Relaxed structures: Pd(001) on La2SiO5(−101) (X1 oxyorthosilicate structure)

The metal film is strained to fit the substrate, and the learned potential PET-MAD placed it. DFT then relaxed the substrate's upper half and the film's two nearest planes, with the rest of the film rigid.

The substrate's slab alone (32 La, 80 O and 16 Si atoms), relaxed in r2SCAN+rVV10:
128
Lattice="0 7.4629 0 -19.4094 0 0 0 0 30.5557" pbc="T T F"
O -10.854 0.617 5.5
O -1.15 0.617 5.5
O -14.303 3.894 5.761
O -4.599 3.894 5.761
O -16.841 2.738 5.928
O -7.136 2.738 5.928
O -12.169 5.598 6.047
O -2.465 5.598 6.047
O -16.858 6.543 6.165
O -7.154 6.543 6.165
La -18.278 0.905 6.425
La -8.573 0.905 6.425
La -12.216 2.685 6.361
La -2.511 2.685 6.361
Si -11.403 6.926 6.542
Si -1.699 6.926 6.542
Si -15.403 3.066 6.633
Si -5.698 3.066 6.633
La -14.547 6.151 6.825
La -4.842 6.151 6.825
La -18.116 4.7 6.858
La -8.412 4.7 6.858
O -9.968 2.878 7.126
O -0.263 2.878 7.126
O -14.626 1.775 7.206
O -4.922 1.775 7.206
O -10.046 6.518 7.402
O -0.341 6.518 7.402
O -12.476 0.322 7.454
O -2.771 0.322 7.454
O -15.847 4.211 7.765
O -6.142 4.211 7.765
O -12.368 3.203 8.635
O -2.663 3.203 8.635
O -18.174 0.986 8.927
O -8.469 0.986 8.927
O -15.762 7.144 8.937
O -6.057 7.144 8.937
O -13.64 5.603 9.116
O -3.936 5.603 9.116
O -18.331 4.664 9.195
O -8.627 4.664 9.195
La -13.679 1.091 9.443
La -3.975 1.091 9.443
La -10.063 2.798 9.576
La -0.358 2.798 9.576
Si -12.899 4.317 9.734
Si -3.194 4.317 9.734
Si -16.83 0.577 9.789
Si -7.126 0.577 9.789
La -9.979 6.537 9.946
La -0.274 6.537 9.946
La -16.055 4.889 10.086
La -6.351 4.889 10.086
O -11.371 0.945 10.34
O -1.666 0.945 10.34
O -16.083 1.868 10.385
O -6.379 1.868 10.385
O -13.946 3.455 10.637
O -4.241 3.455 10.637
O -11.535 4.703 10.556
O -1.83 4.703 10.556
O -17.392 6.955 10.896
O -7.688 6.955 10.896
O -13.794 0.476 11.825
O -4.089 0.476 11.825
O -17.276 3.997 12.092
O -7.572 3.997 12.092
O -9.983 2.757 12.171
O -0.278 2.757 12.171
O -15.14 5.586 12.337
O -5.435 5.586 12.337
O -10.145 6.51 12.378
O -0.44 6.51 12.378
La -15.164 2.565 12.633
La -5.459 2.565 12.633
La -11.531 0.919 12.777
La -1.827 0.919 12.777
Si -14.383 6.872 12.933
Si -4.678 6.872 12.933
Si -18.325 3.138 12.997
Si -8.62 3.138 12.997
La -11.453 4.66 13.149
La -1.749 4.66 13.149
La -17.542 6.366 13.277
La -7.837 6.366 13.277
O -12.889 2.792 13.524
O -3.185 2.792 13.524
O -17.587 1.849 13.611
O -7.882 1.849 13.611
O -15.453 0.316 13.773
O -5.749 0.316 13.773
O -13.049 6.458 13.808
O -3.345 6.458 13.808
O -18.853 4.252 14.097
O -9.149 4.252 14.097
O -15.372 3.244 14.95
O -5.667 3.244 14.95
O -11.472 0.939 15.321
O -1.767 0.939 15.321
O -18.752 7.122 15.27
O -9.047 7.122 15.27
O -16.592 5.681 15.511
O -6.887 5.681 15.511
O -11.543 4.575 15.602
O -1.838 4.575 15.602
La -16.675 1.304 15.895
La -6.971 1.304 15.895
La -13.104 2.756 15.861
La -3.399 2.756 15.861
Si -15.816 4.388 16.082
Si -6.112 4.388 16.082
Si -10.115 0.525 16.181
Si -0.411 0.525 16.181
La -12.947 6.553 16.301
La -3.242 6.553 16.301
La -19.009 4.769 16.372
La -9.305 4.769 16.372
O -14.366 0.915 16.554
O -4.661 0.915 16.554
O -19.047 1.847 16.676
O -9.342 1.847 16.676
O -14.38 4.715 16.789
O -4.676 4.715 16.789
O -16.913 3.557 16.953
O -7.208 3.557 16.953
O -10.67 6.842 17.226
O -0.965 6.842 17.226

The strained film alone (80 Pd atoms), relaxed in r2SCAN+rVV10:
80
Lattice="0 7.4629 0 -19.4094 0 0 0 0 30.5557" pbc="T T F"
Pd -17.256 1.404 19.286
Pd -13.374 1.404 19.286
Pd -9.492 1.404 19.286
Pd -5.61 1.404 19.286
Pd -1.728 1.404 19.286
Pd -19.197 3.27 19.286
Pd -15.315 3.27 19.286
Pd -11.433 3.27 19.286
Pd -7.551 3.27 19.286
Pd -3.669 3.27 19.286
Pd -17.256 5.136 19.286
Pd -13.374 5.136 19.286
Pd -9.492 5.136 19.286
Pd -5.61 5.136 19.286
Pd -1.728 5.136 19.286
Pd -19.197 7.002 19.286
Pd -15.315 7.002 19.286
Pd -11.433 7.002 19.286
Pd -7.551 7.002 19.286
Pd -3.669 7.002 19.286
Pd -19.196 1.405 21.279
Pd -15.314 1.405 21.279
Pd -11.432 1.405 21.279
Pd -7.55 1.405 21.279
Pd -3.668 1.405 21.279
Pd -17.255 3.271 21.279
Pd -13.373 3.271 21.279
Pd -9.491 3.271 21.279
Pd -5.609 3.271 21.279
Pd -1.727 3.271 21.279
Pd -19.196 5.136 21.279
Pd -15.314 5.136 21.279
Pd -11.432 5.136 21.279
Pd -7.55 5.136 21.279
Pd -3.668 5.136 21.279
Pd -17.255 7.002 21.279
Pd -13.373 7.002 21.279
Pd -9.491 7.002 21.279
Pd -5.609 7.002 21.279
Pd -1.727 7.002 21.279
Pd -17.253 1.406 23.28
Pd -13.372 1.406 23.28
Pd -9.49 1.406 23.28
Pd -5.608 1.406 23.28
Pd -1.726 1.406 23.28
Pd -19.194 3.272 23.28
Pd -15.312 3.272 23.28
Pd -11.431 3.272 23.28
Pd -7.549 3.272 23.28
Pd -3.667 3.272 23.28
Pd -17.253 5.138 23.28
Pd -13.372 5.138 23.28
Pd -9.49 5.138 23.28
Pd -5.608 5.138 23.28
Pd -1.726 5.138 23.28
Pd -19.194 7.004 23.28
Pd -15.312 7.004 23.28
Pd -11.431 7.004 23.28
Pd -7.549 7.004 23.28
Pd -3.667 7.004 23.28
Pd -19.194 1.406 25.226
Pd -15.312 1.406 25.226
Pd -11.431 1.406 25.226
Pd -7.549 1.406 25.226
Pd -3.667 1.406 25.226
Pd -17.253 3.272 25.226
Pd -13.372 3.272 25.226
Pd -9.49 3.272 25.226
Pd -5.608 3.272 25.226
Pd -1.726 3.272 25.226
Pd -19.194 5.138 25.226
Pd -15.312 5.138 25.226
Pd -11.431 5.138 25.226
Pd -7.549 5.138 25.226
Pd -3.667 5.138 25.226
Pd -17.253 7.004 25.226
Pd -13.372 7.004 25.226
Pd -9.49 7.004 25.226
Pd -5.608 7.004 25.226
Pd -1.726 7.004 25.226
